Relaxed structures from a DFT study of O on C's site next to a vacancy of C in C (Fd-3m)

They can include metastable forms, forms that only their symmetry keeps from distorting, and reference structures, such as a clean host or a free molecule. Many lattices were held, and may come from another functional. Learned potentials proposed many of the starting structures, and made any amorphous part.

A supercell with the defect (214 C and 1 O atoms, net moment 2 μB), relaxed in HSE06:
215
Lattice="0 0 10.6793 0 -10.6793 0 10.6793 0 0" pbc="T T T"
C 4.004 -10.236 0.445
C 7.578 -10.247 0.434
C 2.23 -8.45 0.443
C 5.784 -8.454 0.444
C 9.357 -8.468 0.434
C 0.446 -6.676 0.445
C 4.006 -6.674 0.445
C 7.565 -6.673 0.444
C 2.226 -4.896 0.446
C 5.784 -4.896 0.445
C 9.346 -4.894 0.445
C 0.445 -3.112 0.445
C 4.006 -3.115 0.446
C 7.561 -3.119 0.443
C 2.222 -1.335 0.445
C 5.786 -1.335 0.445
C 0.505 -10.195 0.505
C 9.305 -1.395 0.505
C 10.245 -9.363 1.325
C 3.115 -9.346 1.335
C 6.681 -9.343 1.329
C 1.335 -7.566 1.335
C 4.895 -7.565 1.335
C 8.453 -7.571 1.329
C 3.115 -5.785 1.335
C 6.675 -5.785 1.335
C 10.235 -5.786 1.334
C 1.334 -4.004 1.334
C 4.895 -4.005 1.335
C 8.456 -4.005 1.335
C 3.114 -2.224 1.334
C 6.676 -2.225 1.335
C 10.231 -2.224 1.333
C 8.472 -0.456 1.325
C 1.334 -0.442 1.333
C 4.896 -0.446 1.334
C 2.233 -10.239 2.233
C 5.788 -10.237 2.222
C 9.349 -10.239 2.218
C 0.443 -8.451 2.229
C 4.005 -8.455 2.224
C 7.567 -8.457 2.222
C 2.225 -6.675 2.225
C 5.785 -6.675 2.224
C 9.347 -6.678 2.222
C 0.446 -4.896 2.226
C 4.005 -4.895 2.225
C 7.565 -4.895 2.224
C 2.225 -3.115 2.225
C 5.785 -3.115 2.225
C 9.349 -3.123 2.233
C 0.445 -1.335 2.222
C 4.006 -1.336 2.226
C 7.561 -1.333 2.229
C 1.336 -9.346 3.114
C 4.896 -9.345 3.113
C 8.458 -9.348 3.11
C 3.115 -7.566 3.114
C 6.675 -7.565 3.112
C 10.236 -7.564 3.116
C 1.336 -5.785 3.114
C 4.895 -5.785 3.114
C 8.455 -5.786 3.113
C 3.115 -4.005 3.114
C 6.676 -4.005 3.114
C 10.235 -4.01 3.119
C 1.334 -2.224 3.113
C 4.895 -2.226 3.115
C 8.456 -2.226 3.114
C 3.12 -0.445 3.119
C 6.674 -0.446 3.116
C 10.237 -0.447 3.111
C 0.445 -10.236 4.004
C 4.007 -10.235 4.007
C 7.565 -10.235 4.002
C 2.224 -8.455 4.005
C 5.785 -8.454 4.003
C 9.345 -8.455 4.002
C 0.445 -6.674 4.006
C 4.004 -6.674 4.004
C 7.565 -6.674 4.002
C 2.225 -4.895 4.005
C 5.785 -4.894 4.004
C 9.346 -4.897 4.007
C 0.446 -3.115 4.006
C 4.005 -3.115 4.005
C 7.565 -3.114 4.005
C 2.226 -1.336 4.006
C 5.784 -1.335 4.006
C 9.346 -1.335 4.004
C 3.113 -9.345 4.896
C 6.674 -9.344 4.891
C 10.235 -9.345 4.892
C 1.335 -7.565 4.894
C 4.894 -7.565 4.893
C 8.454 -7.564 4.891
C 3.115 -5.785 4.894
C 6.675 -5.784 4.893
C 10.235 -5.785 4.894
C 1.336 -4.005 4.895
C 4.895 -4.005 4.894
C 8.455 -4.003 4.896
C 3.115 -2.226 4.895
C 6.675 -2.225 4.894
C 10.235 -2.224 4.895
C 1.334 -0.446 4.895
C 4.895 -0.445 4.894
C 8.455 -0.446 4.892
C 2.222 -10.237 5.788
C 5.782 -10.232 5.781
C 9.344 -10.234 5.781
C 0.444 -8.454 5.784
C 4.003 -8.454 5.785
C 7.561 -8.451 5.779
C 2.224 -6.675 5.785
C 5.783 -6.673 5.783
C 9.343 -6.672 5.782
C 0.445 -4.896 5.784
C 4.004 -4.894 5.785
C 7.564 -4.893 5.785
C 2.225 -3.115 5.785
C 5.785 -3.114 5.785
C 9.347 -3.112 5.788
C 0.446 -1.335 5.786
C 4.006 -1.335 5.784
C 7.565 -1.333 5.784
C 1.329 -9.344 6.68
C 4.892 -9.344 6.673
C 8.451 -9.341 6.664
C 3.113 -7.565 6.675
C 6.672 -7.562 6.672
C 10.236 -7.558 6.667
C 1.335 -5.785 6.674
C 4.894 -5.784 6.674
C 8.454 -5.782 6.673
C 3.115 -4.005 6.675
C 6.675 -4.003 6.675
C 10.236 -4.006 6.673
C 1.335 -2.225 6.676
C 4.895 -2.225 6.674
C 8.453 -2.22 6.68
C 3.116 -0.446 6.673
C 6.668 -0.446 6.667
C 10.233 -0.443 6.675
C 0.434 -10.247 7.578
C 4.003 -10.234 7.565
C 7.551 -10.226 7.551
C 2.222 -8.457 7.567
C 5.78 -8.451 7.561
C 9.336 -8.441 7.551
C 0.444 -6.673 7.564
C 4.003 -6.674 7.564
C 7.561 -6.67 7.561
C 2.224 -4.895 7.565
C 5.785 -4.892 7.564
C 9.345 -4.892 7.565
C 0.443 -3.119 7.561
C 4.005 -3.114 7.565
C 7.567 -3.112 7.567
C 2.23 -1.333 7.561
C 5.784 -1.334 7.564
C 9.357 -1.324 7.578
C 10.234 -9.311 8.421
C 8.421 -0.445 8.42
C 3.111 -9.348 8.458
C 6.665 -9.341 8.451
C 1.33 -7.57 8.453
C 4.892 -7.564 8.453
C 8.451 -7.555 8.451
C 3.113 -5.786 8.454
C 6.674 -5.782 8.454
C 10.235 -5.783 8.454
C 1.336 -4.005 8.456
C 4.896 -4.003 8.454
C 8.458 -4.001 8.458
C 3.115 -2.226 8.456
C 6.681 -2.22 8.453
C 10.245 -2.216 8.472
C 1.326 -0.456 8.472
C 4.893 -0.445 8.454
C 2.219 -10.239 9.349
C 5.781 -10.234 9.344
O 9.252 -10.143 9.252
C 4.003 -8.454 9.345
C 7.551 -8.441 9.336
C 2.222 -6.678 9.347
C 5.782 -6.671 9.342
C 9.344 -6.671 9.344
C 0.445 -4.894 9.346
C 4.007 -4.896 9.345
C 7.565 -4.892 9.344
C 2.233 -3.123 9.349
C 5.788 -3.112 9.347
C 9.349 -3.109 9.349
C 0.505 -1.395 9.305
C 4.004 -1.335 9.346
C 0.434 -8.468 9.357
C 7.578 -1.323 9.357
C 1.326 -9.362 10.244
C 4.893 -9.345 10.234
C 8.421 -9.311 10.234
C 3.116 -7.564 10.235
C 6.667 -7.557 10.235
C 10.233 -7.566 10.232
C 1.334 -5.786 10.234
C 4.895 -5.785 10.235
C 8.455 -5.783 10.234
C 3.12 -4.01 10.234
C 6.673 -4.007 10.235
C 10.237 -4.002 10.236
C 1.333 -2.223 10.231
C 4.896 -2.224 10.234
C 8.472 -2.217 10.244
C 3.111 -0.447 10.236
C 6.676 -0.444 10.232
